Relaxed structures: amorphous SiO2/HfO2 with an oxide layer of 75% Sn and 25% Ta

Each slab has the added oxide between SiO2 below and HfO2 above. Learned potentials melted, quenched and relaxed it. DFT then relaxed only its middle, for up to 12 steps.

A slab (Hf24O113Si24Sn6Ta2), relaxed in r2SCAN:
169
Lattice="10.5 0 0 0 10.5 0 0 0 30" pbc="T T F"
O 3.967 4.629 5.396
O 3.258 1.998 5.632
O 1.226 3.705 5.688
O 4.621 7.228 5.729
Si 2.859 3.557 5.991
O 6.643 5.344 6.059
Si 5.016 5.669 6.143
O 9.304 4.615 6.439
O 6.356 9.007 6.394
O 3.869 9.921 6.448
O 9.648 1.973 6.46
O 8.404 7.239 6.497
O 8.76 9.915 6.621
Si 10.417 3.417 6.67
Si 4.815 8.59 6.663
Si 8.084 5.656 6.824
Si 3.644 0.997 6.878
Si 7.81 8.662 7.026
Si 8.967 0.831 7.409
O 5.014 1.647 7.467
O 2.965 3.715 7.603
O 4.716 5.544 7.721
O 2.458 1.23 8.02
O 7.546 1.38 7.967
O 0.539 3.223 8.189
O 4.599 8.04 8.193
O 2.336 6.853 8.377
O 8.011 5.58 8.453
Si 6.07 1.26 8.614
Si 2.073 2.758 8.555
Si 3.93 6.607 8.619
O 9.85 0.458 8.703
O 7.625 8.585 8.659
O 5.637 10.237 8.982
O 10.43 6.488 9.177
O 0.984 8.976 9.268
Si 1.222 7.401 9.423
O 5.945 2.442 9.703
Si 9.051 5.815 9.724
Si 6.581 9.137 9.786
Si 0.094 10.158 9.896
O 2.487 2.909 10.047
O 3.979 6.151 10.186
O 5.958 7.811 10.513
O 9.382 4.493 10.645
O 6.448 5.002 10.594
O 8.287 6.786 10.783
O 0.83 0.729 10.88
Si 6.005 3.478 10.924
O 1.733 7.223 10.944
O 9.617 9.334 10.905
O 7.187 10.026 11.025
Si 6.737 6.511 11.159
Si 2.921 6.266 11.435
Si 2.977 3.38 11.47
O 4.556 3.625 11.612
O 2.314 4.802 11.774
Si 8.552 10.024 11.898
O 6.899 2.766 12.046
O 0.287 2.968 12.245
Si 9.849 4.294 12.209
O 9.111 1.01 12.255
Si 0.253 1.337 12.303
O 2.695 2.122 12.438
O 10.486 5.678 12.756
O 6.493 6.508 12.758
O 3.511 6.827 12.799
O 8.437 9.24 13.303
O 8.717 3.969 13.359
O 0.861 0.641 13.622
Sn 5.077 7.395 13.759
O 5.15 9.286 13.847
Ta 7.266 2.87 13.906
O 5.569 1.644 14.081
Sn 3.62 2.007 14.104
Hf 0.157 6.608 14.458
O 1.277 8.219 14.511
O 3.328 3.748 14.937
O 6.434 4.166 14.932
Si 8.596 8.99 14.895
O 8.128 1.683 15.069
O 8.983 7.437 15.063
O 3.29 0.435 15.187
Hf 1.394 10.017 15.285
O 4.819 6.586 15.537
Hf 5.529 10.408 15.458
O 0.458 5.167 15.72
O 7.3 9.501 15.673
O 9.765 9.886 15.701
Sn 4.767 4.693 15.838
O 0.413 1.728 16.351
Sn 9.038 1.051 16.696
O 5.748 1.508 16.797
Sn 0.403 3.679 16.928
O 4.89 9.277 16.89
O 1.865 9.356 17.089
O 9.039 2.993 17.573
O 4.919 3.94 17.635
O 2.146 3.682 17.749
Si 5.452 2.451 18.015
O 8.081 0.229 18.279
O 4.121 6.998 18.559
Hf 5.301 8.574 18.576
O 10.166 4.851 18.678
O 0.106 10.454 18.818
O 4.134 1.879 18.911
O 7.168 5.213 18.921
O 0.089 7.793 18.901
O 7.312 7.988 18.889
O 6.825 2.596 18.96
Sn 1.731 9.087 18.996
Ta 8.501 3.963 19.225
Hf 9.001 9.122 19.229
O 3.663 9.413 19.422
Hf 2.969 3.627 19.475
O 5.843 10.196 20.018
O 4.447 4.699 20.216
O 1.903 5.238 20.165
Hf 0.183 6.251 20.276
Hf 7.203 1.095 20.359
Hf 3.651 6.46 20.379
Hf 7.278 6.576 20.386
Hf 3.996 0.602 20.503
Hf 0.245 1.075 20.474
O 8.974 2.506 20.585
O 1.898 10.473 20.627
O 8.897 5.174 20.75
O 1.866 2.486 20.757
O 1.879 7.674 20.774
O 8.939 10.411 20.78
O 5.477 7.458 20.867
O 8.949 7.704 20.863
O 5.473 2.008 21.049
O 0.197 1.2 22.524
O 3.701 1.201 22.529
O 7.198 1.203 22.527
O 0.199 6.45 22.524
O 3.701 6.451 22.527
O 7.194 6.452 22.529
O 0.201 3.726 22.719
O 3.702 3.728 22.72
O 7.196 3.729 22.721
O 0.199 8.978 22.719
O 3.702 8.977 22.72
O 7.197 8.979 22.719
Hf 1.951 2.612 23.007
Hf 5.449 2.611 23.011
Hf 8.948 2.612 23.009
Hf 1.949 7.863 23.006
Hf 5.45 7.861 23.01
Hf 8.948 7.863 23.008
Hf 0.201 5.198 24.108
Hf 3.701 5.197 24.111
Hf 7.198 5.197 24.113
Hf 3.702 10.447 24.111
Hf 7.2 10.448 24.111
Hf 0.2 10.45 24.108
O 1.946 1.243 24.481
O 5.453 1.242 24.487
O 8.951 1.242 24.483
O 1.952 4.05 24.534
O 5.448 4.047 24.542
O 8.949 4.048 24.535
O 1.947 6.492 24.477
O 5.449 6.49 24.485
O 8.951 6.489 24.478
O 1.952 9.302 24.532
O 5.45 9.299 24.538
O 8.948 9.3 24.534

A slab (Hf24O113Si24Sn6Ta2), relaxed in r2SCAN:
169
Lattice="10.5 0 0 0 10.5 0 0 0 30" pbc="T T F"
O 2.502 4.258 5.377
O 5.231 5.897 5.6
O 10.445 3.09 5.796
Si 3.899 4.96 6.027
O 7.493 2.953 6.221
O 7.966 6.501 6.256
Si 1.437 3.488 6.39
O 4.702 3.563 6.355
Si 9.06 3.06 6.736
Si 6.396 6.218 6.744
O 0.376 6.528 6.769
O 3.147 6.063 7
O 2.119 2.193 7.055
Si 6.14 3.351 7.104
Si 9.309 6.097 7.139
O 9.16 4.525 7.381
O 5.918 7.503 7.599
O 6.425 4.864 7.681
Si 1.668 5.991 7.69
O 9.197 1.808 7.77
O 1.319 4.409 7.75
O 5.834 2.175 8.173
O 5.696 10.062 8.338
O 3.481 0.656 8.419
Si 2.323 1.757 8.607
O 9.209 6.753 8.587
Si 5.029 0.92 8.838
Si 6.169 8.598 8.759
O 7.749 8.847 8.95
O 0.892 1.212 9.129
O 1.892 6.64 9.169
Si 9.854 1.72 9.252
O 2.938 3.003 9.528
Si 8.881 7.926 9.625
O 4.203 5.4 9.905
O 10.431 8.294 9.937
O 5.485 7.872 10.028
O 10.03 3.094 10.112
O 9.007 0.715 10.176
Si 0.774 6.936 10.337
O 5.18 0.784 10.447
Si 3.66 4.02 10.577
O 10.406 5.597 10.582
Si 4.928 6.573 10.795
O 8.309 7.489 11.076
Si 9.752 4.256 11.2
O 8.131 4.278 11.29
O 4.861 3.267 11.364
O 6.047 5.77 11.6
Si 9.27 0.367 11.732
O 2.377 1.293 11.802
O 2.71 4.472 11.848
O 1.385 7.269 11.774
O 3.949 7.185 11.898
O 0.213 10.137 11.869
Sn 4.337 1.502 12.054
O 8.027 9.921 12.153
Si 7.159 4.948 12.377
Si 2.659 7.829 12.54
O 2.695 9.432 12.507
Si 1.585 0.106 12.557
Si 7.969 7.69 12.626
O 9.326 1.618 12.742
O 10.296 4.153 12.734
O 6.456 8.152 13.084
O 8.032 6.108 13.161
Si 3 4.298 13.433
O 5.12 0.507 13.56
O 6.681 3.973 13.572
Sn 6.787 9.991 13.723
O 3.379 2.742 13.792
O 8.911 8.249 13.894
O 1.206 0.502 14.123
O 2.563 7.46 14.095
O 1.686 4.85 14.213
O 4.109 5.215 14.248
Si 0.065 4.29 14.336
Sn 9.67 1.497 14.683
O 7.73 0.845 14.865
O 8.897 3.502 14.851
O 0.672 2.835 15.031
Si 7.317 4.024 15.088
O 10.092 5.631 15.247
Hf 2.553 1.692 15.348
Sn 8.157 7.167 15.384
Ta 3.251 6.4 15.47
O 7.228 5.524 15.745
O 6.892 8.941 15.762
O 3.103 10.264 15.866
O 9.801 10.267 15.928
O 6.507 3.087 16.092
O 4.57 7.456 16.165
O 1.67 7.889 16.384
Hf 4.7 9.429 16.678
Sn 7.83 0.08 16.781
O 3.603 2.561 16.782
O 2.295 5.363 16.802
Sn 0.531 6.336 16.849
Hf 1.047 9.773 16.772
O 9.3 7.513 16.996
O 5.861 0.544 17.092
O 1.393 1.27 17.057
O 8.87 1.789 17.283
Hf 5.435 2.74 17.735
O 5.156 4.637 18.155
O 3.927 9.303 18.406
Hf 2.131 2.566 18.499
O 0.338 9.382 18.583
O 7.941 9.634 18.556
O 0.253 3.541 18.716
O 7.936 4.258 18.655
O 0.342 6.424 18.79
Ta 8.877 2.659 18.942
O 7.363 6.984 19.208
Hf 9.122 7.821 19.154
O 7.028 1.798 19.277
O 3.966 2.714 19.281
O 1.701 1.245 19.78
O 3.917 6.694 19.756
Hf 4.209 4.743 19.867
O 9.369 1.174 20.15
Hf 4.029 8.534 20.212
Hf 7.513 0.082 20.296
Hf 0.343 5.012 20.253
Hf 7.601 5.376 20.304
Hf 0.555 10.339 20.357
O 2.212 4.315 20.493
O 9.357 6.401 20.669
O 9.193 9.218 20.742
O 5.845 9.418 20.715
O 9.209 3.879 20.759
O 5.888 4.417 20.829
O 2.206 9.166 20.78
O 0.527 2.41 22.402
O 4.025 2.41 22.403
O 7.527 2.413 22.402
O 0.528 7.661 22.404
O 4.026 7.661 22.406
O 7.53 7.662 22.405
O 0.533 4.938 22.599
O 4.031 4.937 22.599
O 7.532 4.939 22.596
O 0.531 10.187 22.599
O 4.03 10.186 22.599
O 7.531 10.188 22.596
Hf 2.281 3.822 22.889
Hf 5.782 3.824 22.886
Hf 9.281 3.824 22.887
Hf 2.28 9.073 22.89
Hf 5.781 9.074 22.888
Hf 9.28 9.074 22.889
Hf 0.531 1.159 23.987
Hf 4.032 1.16 23.987
Hf 7.532 1.16 23.985
Hf 0.533 6.409 23.989
Hf 4.033 6.407 23.989
Hf 7.533 6.409 23.988
O 2.282 0.011 24.413
O 5.783 0.012 24.412
O 9.281 0.012 24.412
O 2.277 2.452 24.362
O 5.779 2.454 24.358
O 9.278 2.454 24.358
O 2.284 5.261 24.414
O 5.784 5.262 24.413
O 9.282 5.262 24.412
O 2.278 7.702 24.364
O 5.779 7.703 24.36
O 9.281 7.703 24.362

A slab (Hf24O113Si24Sn6Ta2), relaxed in r2SCAN:
169
Lattice="10.5 0 0 0 10.5 0 0 0 29" pbc="T T F"
O 4.016 4.548 5.106
O 1.372 5.433 5.225
O 9.2 5.596 5.178
O 5.059 8.904 5.187
O 6.581 5.103 5.312
O 3.246 7.139 5.285
O 7.426 7.683 5.351
O 7.062 10.428 5.424
O 5.934 2.507 5.47
O 8.515 2.015 5.573
O 2.529 9.743 5.564
O 0.161 3.307 5.746
Si 2.9 5.617 5.693
Si 5.436 4.038 5.777
Si 7.759 6.128 5.76
O 0.315 0.647 5.876
Si 0.003 4.905 5.899
Si 3.629 8.592 5.857
Si 6.535 8.962 5.853
Si 7.073 1.446 6.003
Si 9.963 1.967 6.276
Si 1.467 10.311 6.649
O 2.956 5.472 7.319
O 5.168 4.098 7.393
O 7.894 6.068 7.371
O 0.84 8.974 7.367
O 10.377 5.223 7.498
O 3.792 8.636 7.493
O 6.391 8.9 7.492
O 7.075 1.338 7.622
O 2.117 0.875 7.722
O 9.82 1.981 7.896
O 5.305 6.587 7.852
Si 4.356 5.309 8.117
O 4.625 1.343 8.201
Si 5.158 8.145 8.234
Si 9.157 5.873 8.351
O 9.836 7.317 8.774
Si 0.632 8.257 8.803
Si 3.185 1.107 8.926
Si 6.161 1.731 8.89
Si 9.055 1.984 9.329
O 2.111 7.682 9.313
O 7.517 2.622 9.458
O 4.008 4.931 9.637
O 9.039 0.423 9.823
O 2.929 2.448 9.832
O 8.644 5.254 9.793
O 5.072 8.457 9.778
O 3.097 10.319 9.911
O 0.658 9.356 10.043
O 10.069 2.782 10.271
Si 2.25 8.998 10.339
O 5.67 1.295 10.369
Si 3.346 3.806 10.62
O 7.457 9.081 10.648
Si 5.968 8.693 11.099
Si 8.572 10.177 11.167
O 1.997 4.332 11.346
Si 8.35 5.348 11.425
O 4.523 3.607 11.725
O 8.345 6.89 11.83
O 2.71 8.506 11.783
Si 6.124 0.864 11.854
Sn 0.401 3.323 11.898
O 6.906 4.702 11.929
O 7.724 0.811 11.998
O 5.707 7.412 12.019
O 5.414 9.918 12.014
O 9.562 4.692 12.335
O 9.514 9.445 12.25
Si 5.506 4.461 12.713
Sn 3.888 7.383 12.835
O 5.577 1.775 13.028
O 0.625 1.76 13.082
O 4.493 5.577 13.334
Sn 8.607 8.074 13.342
O 2.194 6.952 14.006
O 1.175 3.946 14.13
O 2.946 1.888 14.33
O 5.836 3.815 14.276
Si 1.357 2.328 14.43
O 7.399 9.195 14.373
O 9.659 6.948 14.494
O 4.235 8.44 14.462
Hf 0.715 5.832 14.599
Ta 4.771 1.945 14.721
O 5.33 0.389 15.449
O 6.544 6.752 15.566
Sn 5.937 8.802 15.603
O 0.806 1.999 15.887
Hf 2.779 7.806 15.854
Sn 5.586 5.053 15.997
O 4.635 3.057 16.305
O 1.19 8.8 16.339
O 1.303 6.227 16.399
O 3.959 6.076 16.674
O 4.372 8.77 16.889
O 6.614 4.073 17.588
O 6.769 9.008 17.648
O 2.626 0.806 17.749
O 9.489 1.012 17.843
O 9.323 6.315 17.788
Hf 0.543 7.594 17.837
Hf 0.809 2.074 17.881
O 2.496 3.384 17.931
O 9.622 3.504 17.877
O 9.382 8.789 17.932
O 6.111 1.308 17.98
Hf 4.167 2.077 18.14
Hf 7.919 2.226 18.245
O 6.206 6.546 18.204
Sn 4.391 7.342 18.321
O 2.523 8.02 18.299
Ta 7.909 7.494 18.391
O 0.949 5.91 19.184
Hf 9.675 4.838 19.338
Hf 2.559 9.941 19.308
Hf 6.128 10.183 19.34
Hf 2.49 4.664 19.428
Hf 6.173 4.864 19.437
Hf 9.634 10.162 19.418
O 0.898 0.689 19.497
O 4.291 0.59 19.599
O 4.218 5.783 19.552
O 7.855 0.742 19.72
O 4.483 3.333 19.742
O 7.813 3.447 19.845
O 7.936 6.01 19.784
O 0.707 8.699 19.792
O 4.577 8.659 19.82
O 0.804 3.422 19.873
O 7.819 8.654 19.915
O 2.611 4.551 21.503
O 6.113 4.553 21.503
O 9.611 4.551 21.502
O 2.61 9.804 21.515
O 6.113 9.802 21.513
O 9.609 9.803 21.518
O 2.611 2.023 21.702
O 6.108 2.024 21.703
O 9.609 2.024 21.704
O 2.611 7.277 21.707
O 6.109 7.276 21.706
O 9.611 7.276 21.708
Hf 0.861 3.138 21.984
Hf 4.36 3.137 21.986
Hf 7.859 3.138 21.985
Hf 0.861 8.391 22
Hf 4.361 8.389 21.997
Hf 7.86 8.39 21.998
Hf 2.61 0.554 23.097
Hf 6.11 0.552 23.096
Hf 9.609 0.556 23.098
Hf 2.61 5.799 23.089
Hf 6.109 5.799 23.089
Hf 9.61 5.798 23.089
O 0.86 1.699 23.514
O 4.358 1.697 23.517
O 7.858 1.699 23.515
O 0.86 4.503 23.459
O 4.361 4.503 23.46
O 7.863 4.504 23.459
O 0.86 6.943 23.518
O 4.359 6.943 23.519
O 7.858 6.944 23.518
O 0.861 9.757 23.474
O 4.364 9.755 23.471
O 7.858 9.757 23.474

A slab (Hf24O113Si24Sn6Ta2), relaxed in r2SCAN:
169
Lattice="10.5 0 0 0 10.5 0 0 0 30" pbc="T T F"
O 6.726 3.791 5.385
O 4.233 2.712 5.455
O 1.91 1.123 5.844
O 9.252 4.657 5.881
O 4.84 5.424 6.049
Si 5.255 3.833 6.07
O 0.233 6.815 6.198
O 0.331 9.541 6.22
Si 3.357 1.663 6.371
Si 7.985 3.82 6.413
O 4.16 0.255 6.599
O 8.288 2.269 6.731
O 8.543 8.26 6.673
Si 10.364 5.351 6.836
Si 10.164 8.204 6.833
Si 1.011 0.326 6.946
O 1.026 4.237 6.979
O 6.202 9.382 7.072
O 4.175 7.852 7.205
Si 4.406 6.244 7.414
Si 4.647 9.438 7.452
O 10.489 1.35 7.651
O 2.946 2.609 7.652
O 5.408 3.419 7.667
Si 7.622 9.087 7.726
O 7.623 4.59 7.803
O 3.037 5.492 7.805
Si 8.918 1.454 7.969
Si 2.288 4.052 7.98
O 8.337 10.475 8.063
O 1.908 10.267 8.17
O 9.9 5.67 8.368
O 10.433 8.205 8.447
O 5.475 5.844 8.623
Si 6.268 4.406 8.656
O 4.267 9.809 8.993
O 7.386 8.302 9.111
O 8.599 2.178 9.367
Si 10.288 6.881 9.374
O 1.959 3.765 9.52
Si 2.807 10.228 9.521
O 6.098 3.878 10.143
O 1.179 6.584 10.169
O 2.897 1.055 10.408
O 9.186 7.141 10.518
Si 7.644 7.601 10.542
O 2.449 9.053 10.593
O 10.244 3.774 10.699
Si 8.971 2.777 10.855
Si 1.332 3.626 10.977
O 6.856 6.241 11.028
Si 6.658 4.686 11.429
O 7.284 8.751 11.603
O 7.978 3.805 11.714
Si 1.654 6.265 11.687
O 9.07 1.5 11.838
O 2.208 4.756 11.787
Si 3.136 8.806 12.044
O 1.3 2.418 12.056
O 4.724 9.202 12.117
O 2.77 7.257 12.325
Sn 2.704 1.175 12.391
O 0.309 6.186 12.548
O 4.345 2.147 12.594
O 5.643 4.558 12.7
Si 6.242 9.264 12.723
O 2.451 9.87 13.107
O 6.831 0.124 13.353
Hf 8.605 1.112 13.681
O 8.723 7.175 13.716
Ta 4.751 3.412 13.893
O 6.231 8.13 13.914
Si 10.227 6.599 13.954
O 9.888 10.239 14.059
O 9.632 2.724 14.472
O 0.748 7.719 14.511
O 2.94 2.176 14.673
Si 7.454 7.425 14.676
O 6.209 2.739 14.765
O 10.069 5.337 14.947
O 4.022 4.762 15.05
O 6.949 6.002 15.242
Si 9.706 3.902 15.542
Sn 0.084 9.226 15.532
O 8.094 8.482 15.793
O 8.2 1.027 15.928
Sn 5.263 5.743 16.222
Sn 1.778 2.124 16.274
O 0.83 0.373 16.591
Sn 7.002 2.545 16.623
O 0.507 3.631 16.621
O 8.45 3.897 16.559
Sn 7.476 9.95 16.895
O 5.147 7.497 16.983
O 10.478 8.032 17.041
O 5.913 0.744 17.097
O 5.622 3.995 17.17
O 1.821 2.101 18.349
O 8.995 10.034 18.288
O 1.544 5.754 18.632
O 9.503 5.76 18.621
O 6.699 9.189 18.648
O 6.981 2.546 18.724
O 4.266 5.596 18.699
O 9.717 2.312 18.76
Hf 0.31 7.394 18.806
O 4.205 9.352 18.78
Hf 0.229 0.547 18.873
O 4.448 2.36 18.872
Hf 0.151 4.123 18.856
O 6.686 5.764 18.853
O 1.297 9.276 18.917
Hf 5.361 7.529 18.977
Hf 5.329 0.503 19.092
Ta 5.456 4.069 19.2
O 9.246 7.728 20.128
Hf 2.858 2.28 20.222
Hf 2.813 5.76 20.214
Hf 8.146 5.897 20.188
Hf 2.789 9.271 20.245
Hf 8.1 9.387 20.202
Hf 8.289 2.313 20.268
O 9.239 4.117 20.437
O 3.925 7.486 20.411
O 9.325 0.507 20.532
O 1.439 3.948 20.523
O 3.915 0.554 20.572
O 6.718 0.563 20.596
O 1.422 0.708 20.613
O 4.02 4.048 20.589
O 6.693 4.025 20.71
O 1.454 7.442 20.671
O 6.738 7.613 20.669
O 2.594 2.31 22.333
O 7.844 2.313 22.333
O 2.591 5.801 22.335
O 7.843 5.803 22.335
O 2.59 9.302 22.331
O 7.84 9.306 22.329
O 0.065 2.304 22.527
O 5.316 2.303 22.533
O 0.064 5.803 22.531
O 5.314 5.801 22.534
O 0.063 9.305 22.521
O 5.311 9.299 22.527
Hf 1.177 0.554 22.813
Hf 6.425 0.551 22.815
Hf 1.18 4.054 22.817
Hf 6.431 4.053 22.821
Hf 1.177 7.553 22.814
Hf 6.426 7.551 22.817
Hf 3.842 2.3 23.92
Hf 9.092 2.303 23.917
Hf 3.84 5.798 23.922
Hf 9.092 5.803 23.92
Hf 3.839 9.297 23.918
Hf 9.091 9.303 23.913
O 4.984 0.545 24.34
O 2.543 0.555 24.287
O 7.795 0.557 24.286
O 10.236 0.551 24.338
O 4.99 4.049 24.347
O 2.547 4.053 24.295
O 7.798 4.056 24.296
O 10.239 4.052 24.34
O 2.543 7.55 24.29
O 4.985 7.551 24.345
O 7.795 7.558 24.288
O 10.236 7.556 24.339

A slab (Hf24O113Si24Sn6Ta2), relaxed in r2SCAN:
169
Lattice="10.5 0 0 0 10.5 0 0 0 30" pbc="T T F"
O 2.177 1.953 5.249
O 4.917 3.121 5.511
O 10.025 1.533 5.667
O 7.594 2.522 5.763
O 1.139 9.95 5.769
O 7.888 10.375 5.896
Si 1.027 1.058 6.027
Si 3.613 2.255 6.022
O 4.228 0.771 6.196
Si 8.544 1.323 6.312
Si 6.32 3.353 6.348
O 7.317 7.693 6.293
O 6.665 4.953 6.355
O 0.892 7.412 6.508
O 9.104 5.886 6.629
O 3.289 8.769 6.647
O 0.946 4.78 6.85
Si 1.653 8.799 6.816
Si 7.544 6.204 6.936
Si 7.343 9.203 6.896
Si 0.102 6.146 7.157
Si 4.272 9.977 7.165
O 3.107 3.1 7.322
O 5.803 9.532 7.288
O 1.308 1.248 7.633
O 6.145 2.661 7.826
Si 2.081 4.221 7.857
O 8.712 1.345 7.956
O 3.034 5.487 8.213
O 8.376 9.32 8.176
O 1.35 9.315 8.358
O 7.179 6.339 8.514
O 3.615 0.023 8.55
Si 2.012 0.276 8.744
O 10.498 6.438 8.737
Si 8.544 0.18 9.08
O 5.361 4.602 9.135
O 1.586 3.714 9.35
Si 6.024 3.175 9.355
Si 4.116 5.563 9.394
O 4.757 7.04 9.424
Si 6.357 7.078 9.718
O 9.855 10.333 9.908
O 7.512 3.323 10.02
O 7.484 0.758 10.124
O 6.621 8.646 10.114
O 1.625 0.863 10.22
O 5.119 2.295 10.393
Si 10.345 6.39 10.36
Si 2.004 4.331 10.812
O 3.468 5.034 10.767
O 9.037 5.539 10.816
Si 0.169 0.738 10.971
Si 8.017 2.098 10.964
O 10.316 7.871 10.984
O 1.038 5.583 11.09
O 6.648 6.305 11.094
O 9.633 2.04 11.171
Si 6.388 9.232 11.617
O 5.322 0.002 11.787
Si 5.439 1.66 11.866
Si 7.918 5.81 11.944
O 2.024 3.272 12.05
O 7.007 1.995 12.22
O 7.779 9.591 12.32
O 0.266 10.417 12.342
O 5.474 8.166 12.49
Sn 9.576 8.84 12.514
O 7.386 4.588 12.818
O 4.496 2.13 13.05
O 8.535 6.945 13
Si 1.833 3.709 13.622
Sn 4.278 9.199 13.589
O 0.247 3.867 13.78
O 2.59 5.141 13.825
O 2.96 0.007 14.124
O 5.221 5.498 14.24
O 3.186 7.592 14.226
Si 3.754 5.987 14.521
O 9.956 8.619 14.469
Ta 6.775 4.126 14.596
O 7.862 2.651 14.691
Sn 3.945 1.539 14.932
O 2.327 2.769 14.905
O 10.061 1.186 15.003
Sn 9.044 6.93 15.039
O 8.638 5.001 15.092
O 5.353 9.754 15.173
Hf 9.71 3.18 15.252
O 5.421 2.807 15.367
O 3.424 6.228 16.135
O 0.323 6.498 16.08
O 7.381 7.263 16.076
Sn 1.929 7.671 16.055
O 1.174 9.419 16.248
O 8.206 9.881 16.162
Ta 10.057 10.412 16.298
O 6.658 4.654 16.456
Hf 6.497 9.095 16.612
O 0.32 3.866 16.788
O 3.78 1.424 17.041
O 3.802 3.915 17.179
O 0.606 1.281 17.327
Hf 2.043 2.957 17.399
O 7.404 2.026 17.472
Hf 5.704 3.11 17.456
Hf 7.314 5.979 17.912
O 9.167 7.283 18.007
O 2.333 7.434 18.014
O 5.726 7.564 17.963
Hf 0.039 5.601 18.077
Hf 3.748 5.678 18.177
O 5.839 10.264 18.172
O 9.407 10.182 18.343
O 8.817 4.767 18.356
O 1.931 4.793 18.492
O 5.647 4.904 18.637
O 2.281 10.14 18.867
Hf 4.049 0.628 19.049
Hf 7.621 0.908 19.053
Hf 0.509 0.654 19.285
O 5.557 2.147 19.318
O 2.204 2.186 19.255
O 9.304 1.954 19.551
Hf 9.247 8.199 19.767
Hf 2.297 8.32 19.837
O 0.337 6.578 19.927
Sn 5.851 8.209 19.874
O 7.52 9.339 19.935
O 3.837 6.646 19.997
O 7.389 6.696 19.961
O 4.186 9.265 20.049
O 0.432 9.222 20.195
O 0.424 3.955 20.903
O 3.926 3.966 20.884
O 7.432 3.955 20.923
O 3.889 1.347 21.07
O 7.332 1.419 21.1
O 0.597 1.425 21.175
Hf 2.181 2.982 21.318
Hf 5.677 2.978 21.308
Hf 9.174 2.982 21.328
O 2.162 7.407 21.727
O 5.664 7.407 21.721
O 9.176 7.403 21.725
Hf 0.434 5.87 21.925
Hf 3.934 5.873 21.923
Hf 7.439 5.871 21.923
O 2.183 4.884 22.422
O 5.684 4.887 22.42
O 9.183 4.88 22.43
O 2.167 9.978 22.403
O 5.672 9.979 22.391
O 9.167 9.974 22.406
Hf 3.914 0.579 22.94
Hf 0.413 0.576 22.95
Hf 7.415 0.578 22.952
O 2.173 1.914 23.105
O 5.671 1.914 23.108
O 9.174 1.91 23.123
Hf 2.17 8.31 23.532
Hf 5.671 8.315 23.527
Hf 9.173 8.306 23.533
O 0.424 7.056 23.67
O 3.923 7.059 23.664
O 7.424 7.061 23.661
O 3.926 9.501 24.243
O 0.419 9.496 24.252
O 7.413 9.499 24.252
